Relaxed structures from a DFT study of Li on Zn's site next to interstitial H in ZnO (P63mc)

They can include metastable forms, forms that only their symmetry keeps from distorting, and reference structures, such as a clean host or a free molecule. Many lattices were held, and may come from another functional. Learned potentials proposed many of the starting structures, and made any amorphous part.

A supercell with the defect (1 H, 1 Li, 36 O and 35 Zn atoms), relaxed in r2SCAN:
73
Lattice="1.6177 -8.4059 -5.2115 -1.6177 8.4059 -5.2115 9.7063 0 -5.2115" pbc="T T T"
O 8.085 -0.935 -13.664
Zn 9.709 -1.865 -13.034
Zn 8.096 0.934 -13.044
O 8.101 -4.678 -11.056
O 9.713 -1.864 -11.058
O 8.088 0.935 -11.068
O 6.461 3.738 -11.058
O 8.082 6.544 -11.059
O 6.464 -1.871 -11.018
O 4.854 0.916 -11.018
Zn 6.473 -3.765 -10.433
Zn 9.715 -3.735 -10.436
Zn 1.6 -0.924 -10.432
Zn 8.105 -0.927 -10.433
Zn 3.223 1.875 -10.43
Zn 6.481 1.877 -10.431
Zn 4.839 4.712 -10.441
Zn 8.078 4.677 -10.434
Zn 4.854 -0.942 -10.346
O 8.092 -6.54 -8.451
O 3.226 -3.756 -8.463
O 6.474 -3.76 -8.461
O 9.71 -3.729 -8.456
O 1.602 -0.92 -8.463
O 8.1 -0.925 -8.462
O 0.003 1.866 -8.455
O 3.221 1.876 -8.46
O 6.486 1.874 -8.462
O 1.619 4.673 -8.451
O 8.09 4.675 -8.454
O 4.851 -0.938 -8.357
O 4.854 4.664 -8.448
Zn 6.473 -7.372 -7.761
Zn 1.609 -4.676 -7.812
Zn 4.845 -4.665 -7.821
Zn 8.103 -4.668 -7.822
Zn 3.175 -1.902 -7.831
Zn 6.525 -1.906 -7.829
Zn 9.704 -1.864 -7.823
Zn 1.616 0.937 -7.808
Zn 8.089 0.933 -7.811
Zn 4.853 0.995 -7.828
Zn -0.003 3.728 -7.834
Zn 3.231 3.735 -7.821
Zn 6.482 3.732 -7.82
Zn 1.534 6.492 -7.764
Zn 4.938 6.485 -7.764
Li 4.849 -0.933 -6.079
O 3.238 -7.471 -5.858
O 3.24 -1.864 -5.866
O 6.464 -1.865 -5.864
O 4.857 0.926 -5.863
O -0.011 3.739 -5.856
O 1.632 -4.666 -5.839
O 4.856 -4.675 -5.847
O 1.612 0.938 -5.837
O 8.097 0.936 -5.839
O 3.233 3.722 -5.846
O 1.625 6.539 -5.807
Zn 1.622 -6.534 -5.222
Zn 3.253 -3.691 -5.231
Zn 1.661 -0.943 -5.231
Zn 8.043 -0.943 -5.233
Zn 3.268 1.829 -5.228
Zn 6.445 1.834 -5.231
Zn -0.002 1.871 -5.221
Zn 1.615 4.646 -5.222
H 4.858 -0.927 -4.056
O 1.62 -0.93 -3.24
O -0.007 1.869 -3.244
O 3.237 1.866 -3.239
O 4.856 -0.933 -3.09
Zn 1.61 0.941 -2.623

A supercell with the defect (1 H, 1 Li, 36 O and 35 Zn atoms), relaxed in HSE06:
73
Lattice="1.6177 -8.4059 -5.2115 -1.6177 8.4059 -5.2115 9.7063 0 -5.2115" pbc="T T T"
O 8.083 -0.936 -13.663
Zn 9.709 -1.865 -13.034
Zn 8.095 0.933 -13.043
O 8.098 -4.678 -11.057
O 9.712 -1.864 -11.057
O 8.088 0.936 -11.065
O 6.461 3.739 -11.057
O 8.081 6.544 -11.058
O 6.466 -1.87 -11.018
O 4.854 0.921 -11.021
Zn 6.474 -3.764 -10.432
Zn 9.713 -3.735 -10.436
Zn 1.599 -0.926 -10.43
Zn 4.853 -0.939 -10.357
Zn 8.106 -0.925 -10.43
Zn 3.224 1.876 -10.429
Zn 6.48 1.879 -10.431
Zn 4.838 4.713 -10.443
Zn 8.08 4.677 -10.435
O 8.091 -6.54 -8.45
O 3.227 -3.754 -8.46
O 6.474 -3.758 -8.46
O 9.71 -3.731 -8.453
O 1.603 -0.923 -8.46
O 8.099 -0.926 -8.459
O 0.002 1.865 -8.454
O 3.223 1.876 -8.458
O 6.486 1.875 -8.46
O 1.619 4.673 -8.451
O 8.09 4.675 -8.453
O 4.852 -0.936 -8.366
O 4.853 4.666 -8.447
Zn 6.472 -7.373 -7.766
Zn 1.61 -4.676 -7.813
Zn 4.846 -4.666 -7.823
Zn 8.101 -4.668 -7.823
Zn 3.182 -1.899 -7.83
Zn 6.52 -1.902 -7.829
Zn 9.704 -1.864 -7.823
Zn 1.618 0.936 -7.812
Zn 8.091 0.934 -7.814
Zn 4.855 0.991 -7.826
Zn -0.003 3.727 -7.835
Zn 3.232 3.735 -7.82
Zn 6.481 3.732 -7.823
Zn 1.532 6.49 -7.765
Zn 4.937 6.485 -7.763
Li 4.851 -0.936 -6.072
O 3.238 -7.472 -5.855
O 3.244 -1.862 -5.867
O 6.461 -1.864 -5.866
O 4.857 0.921 -5.863
O -0.009 3.739 -5.855
O 1.629 -4.666 -5.838
O 4.855 -4.674 -5.847
O 1.613 0.937 -5.839
O 8.097 0.936 -5.84
O 3.233 3.723 -5.844
O 1.623 6.538 -5.808
Zn 1.621 -6.534 -5.222
Zn 3.253 -3.691 -5.234
Zn 1.663 -0.943 -5.235
Zn 8.041 -0.942 -5.235
Zn 3.268 1.828 -5.232
Zn 6.445 1.834 -5.233
Zn 0 1.871 -5.221
Zn 1.617 4.647 -5.219
H 4.857 -0.931 -4.05
O 1.62 -0.932 -3.241
O -0.004 1.869 -3.242
O 3.237 1.865 -3.239
O 4.854 -0.935 -3.088
Zn 1.612 0.938 -2.621

A supercell with the defect (1 H, 1 Li, 36 O and 35 Zn atoms), relaxed in PBEsol:
73
Lattice="1.6177 -8.4059 -5.2115 -1.6177 8.4059 -5.2115 9.7063 0 -5.2115" pbc="T T T"
O 8.084 -0.936 -13.664
Zn 9.708 -1.866 -13.032
Zn 8.094 0.933 -13.043
O 8.101 -4.676 -11.058
O 9.714 -1.864 -11.057
O 8.088 0.935 -11.067
O 6.463 3.738 -11.058
O 8.083 6.544 -11.058
O 6.465 -1.87 -11.015
O 4.853 0.918 -11.018
Zn 6.474 -3.765 -10.433
Zn 9.715 -3.734 -10.435
Zn 1.601 -0.924 -10.431
Zn 8.106 -0.926 -10.431
Zn 3.223 1.877 -10.43
Zn 6.481 1.878 -10.432
Zn 4.842 4.712 -10.441
Zn 8.08 4.677 -10.434
Zn 4.855 -0.939 -10.344
O 8.091 -6.541 -8.453
O 3.226 -3.757 -8.462
O 6.473 -3.762 -8.462
O 9.709 -3.73 -8.455
O 1.601 -0.92 -8.462
O 8.102 -0.925 -8.462
O 0.001 1.866 -8.455
O 3.219 1.877 -8.461
O 6.487 1.875 -8.463
O 1.617 4.673 -8.453
O 8.091 4.675 -8.455
O 4.852 -0.937 -8.355
O 4.853 4.664 -8.45
O 3.236 7.47 -8.296
Zn 6.471 -7.375 -7.763
Zn 1.608 -4.678 -7.811
Zn 4.846 -4.667 -7.82
Zn 8.102 -4.67 -7.822
Zn 3.173 -1.904 -7.83
Zn 6.531 -1.908 -7.83
Zn 9.706 -1.865 -7.821
Zn 1.616 0.937 -7.808
Zn 8.09 0.934 -7.81
Zn 4.853 1.001 -7.829
Zn -0.004 3.728 -7.833
Zn 3.23 3.737 -7.82
Zn 6.481 3.734 -7.821
Zn 1.533 6.491 -7.759
Zn 4.937 6.485 -7.759
Li 4.855 -0.935 -6.098
O 3.237 -7.471 -5.857
O 3.241 -1.864 -5.866
O 6.468 -1.867 -5.866
O 4.857 0.929 -5.864
O -0.009 3.739 -5.855
O 1.63 -4.667 -5.838
O 4.856 -4.672 -5.846
O 1.613 0.938 -5.837
O 8.095 0.936 -5.838
O 3.232 3.725 -5.846
O 1.626 6.54 -5.804
Zn 1.62 -6.534 -5.221
Zn 3.251 -3.691 -5.232
Zn 1.662 -0.944 -5.232
Zn 8.045 -0.944 -5.232
Zn 3.268 1.832 -5.23
Zn 6.444 1.837 -5.232
Zn -0.001 1.871 -5.22
Zn 1.616 4.647 -5.219
H 4.855 -0.938 -4.064
O 1.62 -0.931 -3.242
O -0.006 1.869 -3.244
O 3.235 1.866 -3.241
Zn 1.611 0.94 -2.621

A supercell with the defect (1 H, 1 Li, 36 O and 35 Zn atoms), relaxed in RPBE:
73
Lattice="1.6177 -8.4059 -5.2115 -1.6177 8.4059 -5.2115 9.7063 0 -5.2115" pbc="T T T"
O 8.084 -0.932 -13.662
Zn 9.706 -1.863 -13.031
Zn 8.098 0.937 -13.041
O 8.101 -4.682 -11.054
O 9.718 -1.862 -11.054
O 8.085 0.937 -11.063
O 6.454 3.742 -11.055
O 8.075 6.547 -11.055
O 6.457 -1.867 -11.027
O 4.854 0.903 -11.031
Zn 6.475 -3.76 -10.437
Zn 9.715 -3.735 -10.435
Zn 1.604 -0.931 -10.435
Zn 8.101 -0.929 -10.436
Zn 3.23 1.869 -10.435
Zn 6.471 1.877 -10.437
Zn 4.835 4.719 -10.437
Zn 8.075 4.678 -10.434
Zn 4.855 -0.943 -10.323
O 8.093 -6.541 -8.451
O 3.227 -3.753 -8.462
O 6.473 -3.758 -8.462
O 9.708 -3.729 -8.454
O 1.605 -0.924 -8.462
O 8.097 -0.926 -8.462
O 0.005 1.868 -8.454
O 3.223 1.871 -8.461
O 6.483 1.874 -8.463
O 8.09 4.677 -8.453
O 1.622 4.671 -8.45
O 4.85 4.662 -8.447
O 4.854 -0.938 -8.335
Zn 6.471 -7.391 -7.781
Zn 1.609 -4.675 -7.809
Zn 4.847 -4.668 -7.821
Zn 8.101 -4.671 -7.821
Zn 3.172 -1.906 -7.811
Zn 6.533 -1.911 -7.809
Zn 9.706 -1.863 -7.821
Zn 1.618 0.935 -7.809
Zn 8.087 0.933 -7.811
Zn 4.854 1.002 -7.81
Zn -0.002 3.731 -7.833
Zn 3.231 3.731 -7.816
Zn 6.48 3.734 -7.821
Zn 1.546 6.499 -7.776
Zn 4.922 6.493 -7.778
Li 4.854 -0.934 -6.113
O 3.238 -7.474 -5.854
O -0.011 3.744 -5.854
O 1.639 -4.659 -5.835
O 4.858 -4.677 -5.846
O 3.272 -1.845 -5.838
O 6.436 -1.847 -5.836
O 1.609 0.938 -5.836
O 4.858 0.893 -5.837
O 8.099 0.94 -5.838
O 3.235 3.715 -5.841
O 1.634 6.542 -5.814
Zn 1.625 -6.529 -5.221
Zn 3.262 -3.684 -5.229
Zn 1.668 -0.943 -5.23
Zn 8.037 -0.938 -5.23
Zn 3.269 1.821 -5.228
Zn 6.442 1.83 -5.23
Zn -0.004 1.875 -5.22
Zn 1.619 4.651 -5.223
H 4.853 -0.94 -4.125
O 1.619 -0.928 -3.24
O 4.853 -0.936 -3.154
O -0.009 1.872 -3.243
O 3.232 1.865 -3.239
Zn 1.607 0.942 -2.619
